Relaxed point defects in Y2HfS5 (Pnma)

Each is one defect in a periodic cell, named by the atoms that it adds and removes. Nearby atoms may have rearranged, and its site needn't be the most stable one. Unless it was free, the lattice is the bulk crystal's, which may come from another functional.

One interstitial H atom (HHf8S40Y16, charge +1), loosely relaxed in r2SCAN:
65
Lattice="0 7.7357 -7.2569 0 7.7357 7.2569 11.5474 0 0" pbc="T T T"
Y 2.057 7.751 -7.085
S 4.698 7.453 -6.092
S 2.37 9.657 -5
S 2.071 5.87 -4.766
S 10.473 7.457 -4.818
Hf 11.435 9.724 -4.269
S 5.736 9.675 -4.021
Y 7.844 7.743 -3.808
Y 3.705 3.897 -3.464
Y 3.811 7.73 -3.451
Y 3.704 11.621 -3.481
S 5.816 5.787 -3.25
Hf 0.001 5.714 -3.1
S 1.051 8.023 -2.567
S 1.065 3.571 -2.458
S 1.059 11.313 -2.506
S 9.463 9.658 -2.446
S 9.129 5.785 -2.274
S 3.379 5.823 -1.353
H 0.583 8.615 -1.444
S 3.371 13.526 -1.363
S 3.675 1.929 -1.212
S 6.834 3.577 -1.172
S 6.807 8.006 -1.181
S 3.651 9.633 -1.197
S 6.829 11.311 -1.167
Hf 5.829 5.781 -0.545
Hf 5.824 13.524 -0.545
S 0.039 5.85 -0.429
S 0.034 13.515 -0.392
Y 9.459 3.878 -0.176
Y 9.462 11.612 -0.181
Y 9.414 7.69 -0.145
Y 2.067 3.833 0.149
Y 2.05 11.565 0.135
Y 2.15 7.694 0.29
S 11.514 9.621 0.34
S 11.495 1.951 0.352
Hf 5.705 1.926 0.536
Hf 5.7 9.673 0.551
S 4.687 4.132 1.159
S 7.843 5.792 1.202
S 4.741 7.445 1.202
S 4.66 11.876 1.157
S 7.858 13.515 1.204
S 8.157 1.927 1.359
S 8.15 9.66 1.36
S 2.381 9.672 2.28
S 10.445 4.182 2.428
S 2.082 5.802 2.42
S 10.487 11.836 2.442
S 10.457 7.449 2.462
Hf 11.481 9.629 3.105
S 5.723 9.683 3.243
Y 7.823 3.848 3.461
Y 7.815 7.747 3.474
Y 7.826 11.57 3.461
Y 3.723 7.721 3.824
S 5.805 5.789 4.02
Hf 0.042 5.798 4.175
S 1.069 7.994 4.797
S 9.452 9.657 4.831
S 9.146 5.79 4.992
S 6.832 7.999 6.091
Y 9.468 7.702 7.093

One interstitial H atom (HHf8S40Y16, charge -1), loosely relaxed in r2SCAN:
65
Lattice="0 7.7357 -7.2569 0 7.7357 7.2569 11.5474 0 0" pbc="T T T"
Y 2.064 7.763 -7.108
S 4.683 7.492 -6.098
S 2.385 9.676 -5.001
S 2.051 5.84 -4.831
S 10.462 7.465 -4.795
Hf 11.486 9.665 -4.182
S 5.74 9.681 -4.021
Y 7.834 7.742 -3.78
Y 3.691 3.9 -3.509
Y 3.711 7.739 -3.456
Y 3.708 11.615 -3.465
S 5.799 5.809 -3.267
Hf 0.054 5.801 -3.09
S 1.07 3.59 -2.484
S 1.067 8.011 -2.461
S 1.069 11.327 -2.485
S 9.467 9.668 -2.425
S 9.152 5.766 -2.291
S 3.393 5.804 -1.368
S 3.367 13.564 -1.396
S 3.674 1.95 -1.21
S 6.842 3.612 -1.18
S 6.852 8.03 -1.162
S 3.707 9.693 -1.223
S 6.898 11.37 -1.124
Hf 5.842 5.838 -0.546
Hf 5.803 13.554 -0.527
S 0.054 5.78 -0.404
S 0.025 13.545 -0.395
Y 9.469 3.872 -0.185
Y 9.517 7.656 -0.198
Y 9.484 11.605 -0.139
Y 2.07 3.852 0.146
Y 2.125 7.778 0.147
Y 2.009 11.582 0.13
S 11.509 1.929 0.38
S 11.512 9.639 0.371
Hf 5.714 1.962 0.531
Hf 5.862 9.833 0.668
S 4.495 11.926 1.114
S 4.701 4.162 1.163
S 7.871 5.769 1.207
S 4.746 7.526 1.168
S 7.87 13.605 1.194
S 8.158 1.936 1.356
S 8.306 9.472 1.367
H 6.704 11.263 1.606
S 2.366 9.663 2.256
S 2.097 5.794 2.403
S 10.471 4.128 2.452
S 10.516 7.41 2.46
S 10.474 11.864 2.451
Hf 11.472 9.643 3.069
S 5.716 9.635 3.31
Y 7.777 11.53 3.348
Y 7.851 3.841 3.467
Y 7.847 7.728 3.458
Y 3.716 7.708 3.759
S 5.819 5.771 4.03
Hf 0.068 5.804 4.164
S 1.082 8.01 4.784
S 9.459 9.639 4.834
S 9.17 5.789 4.988
S 6.828 8.011 6.086
Y 9.47 7.719 7.084

One interstitial H atom (HHf8S40Y16, atomic moments summing to 0.6 μB), relaxed in r2SCAN:
65
Lattice="0 7.7357 -7.2569 0 7.7357 7.2569 11.5474 0 0" pbc="T T T"
Y 2.075 7.758 -7.105
S 4.712 7.477 -6.113
S 2.398 9.664 -4.997
S 2.095 5.797 -4.85
S 10.476 7.455 -4.798
Hf 11.497 9.659 -4.18
S 5.743 9.671 -4.017
Y 7.844 7.74 -3.791
Y 3.723 7.716 -3.472
Y 3.718 11.614 -3.463
Y 3.696 3.879 -3.448
S 5.814 5.793 -3.253
Hf 0.064 5.796 -3.092
S 1.075 3.588 -2.468
S 1.091 8 -2.474
S 1.08 11.323 -2.479
S 9.468 9.662 -2.425
S 9.164 5.782 -2.279
S 3.395 5.799 -1.363
S 3.392 13.521 -1.355
S 3.69 1.938 -1.217
S 6.854 3.597 -1.174
S 6.848 8.017 -1.165
S 3.703 9.693 -1.2
S 6.858 11.355 -1.149
Hf 5.848 13.594 -0.581
Hf 5.845 5.809 -0.546
S 0.056 5.793 -0.4
S 0.039 13.535 -0.4
Y 9.489 3.881 -0.169
Y 9.505 7.686 -0.179
Y 9.481 11.612 -0.161
Y 2.093 7.766 0.149
Y 1.997 11.566 0.139
Y 2.07 3.841 0.16
S 11.517 1.927 0.386
S 11.507 9.649 0.376
Hf 5.722 1.954 0.539
Hf 5.79 9.702 0.581
S 4.709 4.151 1.163
S 7.874 5.788 1.204
S 4.722 7.479 1.161
S 4.679 11.935 1.169
S 7.867 13.559 1.187
S 8.168 1.93 1.362
S 8.228 9.59 1.363
H 6.187 11.44 1.558
S 2.392 9.681 2.253
S 2.096 5.792 2.407
S 10.477 4.129 2.459
S 10.503 7.439 2.457
S 10.483 11.866 2.452
Hf 11.496 9.655 3.076
S 5.726 9.639 3.266
Y 7.826 11.555 3.421
Y 7.85 3.845 3.468
Y 7.859 7.742 3.455
Y 3.708 7.704 3.767
S 5.82 5.806 4.007
Hf 0.068 5.796 4.16
S 1.092 8 4.785
S 9.477 9.658 4.828
S 9.167 5.796 4.989
S 6.866 8.04 6.074
Y 9.496 7.719 7.086
